Relaxed surfaces of PbHg3Ti4O12 (Im-3)

Miller indices refer to the conventional cell with roughly a = 7.7 Å. A slab's termination, or an adsorbate's site, needn't be the most stable one. Unless it was free, the lattice is the bulk crystal's, which may come from another functional.

A (211) slab (12 Hg, 48 O, 4 Pb and 16 Ti atoms), relaxed in r2SCAN with the first 33 atoms held:
80
Lattice="6.6959 0 0 0 10.9343 0 0 0 28.4405" pbc="T T F"
O 1.886 9.802 11.621
O 2.578 1.556 11.866
O 2.196 4.334 12.059
Ti 1.116 2.734 12.494
Hg 4.464 2.734 12.494
O 4.5 5.891 12.468
Ti 1.116 8.201 12.494
Hg 4.464 8.201 12.494
O 4.428 10.511 12.52
O 0.036 1.133 12.929
O 6.35 3.911 13.122
O 0.346 6.6 13.367
O 0.036 9.378 13.663
O 2.578 8.245 13.828
Pb 2.232 0 14.072
Ti 5.58 0 14.072
Hg 2.232 5.467 14.072
Ti 5.58 5.467 14.072
O 1.886 2.689 14.317
O 4.428 1.556 14.482
O 4.118 4.334 14.778
O 4.81 7.024 15.022
O 4.428 9.802 15.215
O 0.036 0.424 15.625
Hg 0 2.734 15.651
Ti 3.348 2.734 15.651
O 6.66 5.043 15.676
Hg 0 8.201 15.651
Ti 3.348 8.201 15.651
O 2.268 6.6 16.086
O 1.886 9.378 16.279
O 2.578 1.133 16.523
O 2.268 3.911 16.819
O 1.748 10.746 6.716
Pb 3.916 10.913 7.402
Ti 0.857 0.233 8.152
O 6.675 1.879 8.196
O 3.947 2.41 8.16
O 0.263 7.197 8.538
Hg 2.151 7.93 8.66
O 3.944 8.899 8.662
O 6.424 9.897 8.803
Hg 2.048 2.987 9.07
O 2.33 0.295 9.324
Ti 5.618 8.069 9.347
Ti 5.264 2.471 9.386
O 2.212 5.141 9.465
O 4.577 6.625 9.842
O 4.778 0.902 10.226
O 4.571 3.858 10.467
O 0.398 2.796 10.686
Ti 3.336 5.571 10.806
Pb 0.113 5.353 10.862
Ti 3.184 0.102 11.031
Hg 6.603 10.799 11.027
O 6.278 8.334 11.121
O 2.149 7.063 11.369
O 4.819 2.788 16.969
Pb 4.228 5.52 17.128
Ti 0.969 5.299 17.279
Ti 1.171 10.866 17.329
Hg 4.33 10.856 17.372
O 4.13 8.101 17.484
O 0.065 7.02 17.592
O 6.319 9.933 17.948
O 0.492 1.628 18.348
O 6.658 4.37 18.452
Ti 5.728 8.251 18.501
Ti 5.515 2.605 18.651
O 2.183 10.252 18.757
O 2.356 6.139 18.903
Hg 2.238 2.489 19.002
Hg 2.198 8.224 18.984
O 4.613 1.246 19.199
O 3.827 3.713 19.582
O 5.832 7.854 20.135
Ti 2.921 5.158 20.422
Hg 6.194 5.603 21.198
O 1.391 4.928 21.324
O 4.194 5.9 21.379

A (100) slab (9 Hg, 36 O, 3 Pb and 12 Ti atoms), relaxed in r2SCAN with the first 24 atoms held:
60
Lattice="7.7317 0 0 0 7.7317 0 0 0 26.2976" pbc="T T F"
Ti 1.933 1.933 11.216
Ti 5.799 1.933 11.216
Ti 1.933 5.799 11.216
Ti 5.799 5.799 11.216
O 0 2.201 11.547
O 2.264 3.866 11.484
O 5.468 3.866 11.484
O 0 5.531 11.547
Pb 0 0 13.149
Hg 3.866 0 13.149
O 2.201 1.602 13.149
O 5.531 1.602 13.149
Hg 0 3.866 13.149
Hg 3.866 3.866 13.149
O 2.201 6.13 13.149
O 5.531 6.13 13.149
O 0 2.201 14.751
O 2.264 3.866 14.814
O 5.468 3.866 14.814
O 0 5.531 14.751
Ti 1.933 1.933 15.082
Ti 5.799 1.933 15.082
Ti 1.933 5.799 15.082
Ti 5.799 5.799 15.082
O 5.861 2.489 6.304
O 5.861 5.243 6.304
O 7.276 0 7.328
O 4.615 0 7.458
Ti 5.95 1.442 7.526
Ti 5.95 6.29 7.526
Hg 0.527 0 9.1
Pb 3.477 3.866 9.188
Hg 7.714 3.866 9.204
O 6.075 2.26 9.255
O 6.075 5.472 9.255
Hg 3.859 0 9.41
O 1.701 2.347 9.356
O 1.701 5.385 9.356
O 1.597 0 10.881
O 3.851 1.694 10.876
O 3.851 6.037 10.876
O 6.068 0 10.977
O 6.068 0 15.32
O 1.597 0 15.417
O 3.851 1.694 15.422
O 3.851 6.037 15.422
Hg 3.859 0 16.888
O 1.701 2.347 16.941
O 1.701 5.385 16.941
O 6.075 2.26 17.042
O 6.075 5.472 17.042
Pb 3.477 3.866 17.109
Hg 7.714 3.866 17.094
Hg 0.527 0 17.198
O 4.615 0 18.839
Ti 5.95 1.442 18.771
Ti 5.95 6.29 18.771
O 7.276 0 18.97
O 5.861 2.489 19.994
O 5.861 5.243 19.994

A (111) slab (15 Hg, 60 O, 5 Pb and 20 Ti atoms), relaxed in r2SCAN with the first 36 atoms held:
100
Lattice="10.9343 0 0 5.4671 9.4694 0 0 0 25.9323" pbc="T T F"
O 2.689 0.245 11.504
O 9.378 2.207 11.504
O 4.334 7.018 11.504
O 10.511 4.76 11.814
O 12.491 6.722 11.814
O 9.802 7.456 11.814
Pb 0 0 11.85
Hg 5.467 0 11.85
O 6.6 2.013 11.886
O 3.911 2.747 11.886
Hg 2.734 4.735 11.85
O 5.891 4.709 11.886
Hg 8.201 4.735 11.85
O 12.067 2.451 12.196
O 7.024 7.263 12.196
O 13.712 9.225 12.196
Ti 2.734 1.578 12.966
Ti 8.201 1.578 12.966
Ti 5.467 6.313 12.966
Ti 10.934 6.313 12.966
O 4.334 0.705 13.736
O 8.156 3.401 13.736
O 3.911 5.363 13.736
O 1.556 0.409 14.046
O 9.802 1.143 14.046
O 5.043 7.917 14.046
Pb 5.467 3.156 14.082
Hg 10.934 3.156 14.082
O 12.067 5.17 14.118
O 9.378 5.904 14.118
Hg 8.201 7.891 14.082
O 11.358 7.865 14.118
Hg 13.668 7.891 14.082
O 7.024 0.95 14.428
O 2.778 2.912 14.428
O 6.6 5.608 14.428
O 10.884 1.041 7.049
Hg 11.47 2.991 7.139
O 5.627 0.516 7.239
O 7.983 4.801 7.226
Pb 5.415 2.805 7.357
O 12.244 4.877 7.459
O 3.169 2.942 7.87
Ti 10.847 0.172 8.636
Ti 2.725 4.601 8.689
Ti 8.296 4.529 8.832
Ti 5.252 0.003 8.864
O 10.005 3.863 9.222
O 6.41 8.216 9.24
O 9.224 8.495 9.241
Pb 11.145 6.133 9.283
Hg 5.542 6.349 9.345
O 13.607 6.442 9.307
O 7.055 3.199 9.433
O 4.664 4.49 9.382
O 14.684 9.171 9.397
Hg 8.081 1.412 9.485
Hg 2.692 1.554 9.612
O 4.983 1.684 9.6
O 11.381 1.51 9.722
O 12.058 8.737 9.92
O 12.565 4.052 10.038
O 8.163 6.043 9.971
Ti 13.685 7.741 10.829
Ti 8.309 7.852 10.837
Ti 5.464 3.167 10.908
Ti 10.837 3.16 10.901
Ti 13.529 4.51 15.327
Ti 8.182 4.745 15.31
Ti 10.967 0.099 15.355
Ti 11.105 9.342 15.473
O 9.722 3.834 15.929
O 13.656 6.428 15.901
O 9.473 8.545 16.042
O 6.961 3.633 16.162
Hg 5.562 6.224 16.241
O 4.272 4.181 16.309
O 6.703 8.398 16.295
O 14.937 8.964 16.326
Hg 8.026 1.389 16.411
O 11.412 1.552 16.357
O 5.358 1.495 16.619
O 12.354 4.144 16.709
O 12.225 8.627 16.657
O 8.232 6.037 16.77
Ti 8.19 7.86 17.113
Pb 11.132 6.112 17.193
Ti 10.6 2.953 17.288
Ti 14.026 7.547 17.268
Ti 5.409 3.164 17.374
O 9.269 1.995 17.994
O 4.558 6.817 17.967
O 10.41 4.35 18.647
O 12.908 6.581 18.602
Hg 3.268 1.054 18.716
O 3.878 2.953 18.743
O 6.388 3.825 18.762
Hg 2.888 4.76 18.81
O 8.389 8.577 18.767
Hg 8.352 4.203 18.856

A (110) slab (6 Hg, 24 O, 2 Pb and 8 Ti atoms), relaxed in r2SCAN with the first 16 atoms held:
40
Lattice="6.6959 0 0 -2.232 6.3129 0 0 0 25.2106" pbc="T T F"
Ti 1.116 1.578 11.216
Hg 4.464 1.578 11.216
O 2.578 2.912 11.172
Hg 0 4.735 11.216
Ti 3.348 4.735 11.216
O 6.35 0.245 11.261
O 2.196 0.409 12.393
O 4.81 4.106 12.393
O 0.346 2.451 12.817
O 2.268 5.17 12.817
O 4.5 1.553 13.526
Pb 0 0 13.95
Ti 3.348 0 13.95
Ti -1.116 3.156 13.95
Hg 2.232 3.156 13.95
O -0.036 4.76 14.374
O -0.046 2.119 7.485
O 2.451 5.65 7.485
O -0.191 4.869 8.128
Hg -2.216 6.301 8.209
Pb 2.311 3.101 8.494
Ti -0.972 3.133 8.57
Ti 1.186 6.185 8.57
O 4.233 1.742 8.727
O 1.79 0.887 9.565
O 4.224 4.33 9.565
O -0.032 2.798 10.112
O 1.816 5.41 10.112
O 2.099 1.178 15.027
O 4.053 3.941 15.027
O -0.397 2.326 15.53
O 2.139 5.912 15.53
Ti 1.279 1.503 16.627
Ti 3.473 4.606 16.627
O 6.691 0.003 16.846
Hg 4.543 1.523 16.843
Hg 0.018 4.722 16.882
O 1.89 3.398 16.952
O 2.541 0.654 17.595
O 4.695 3.699 17.595
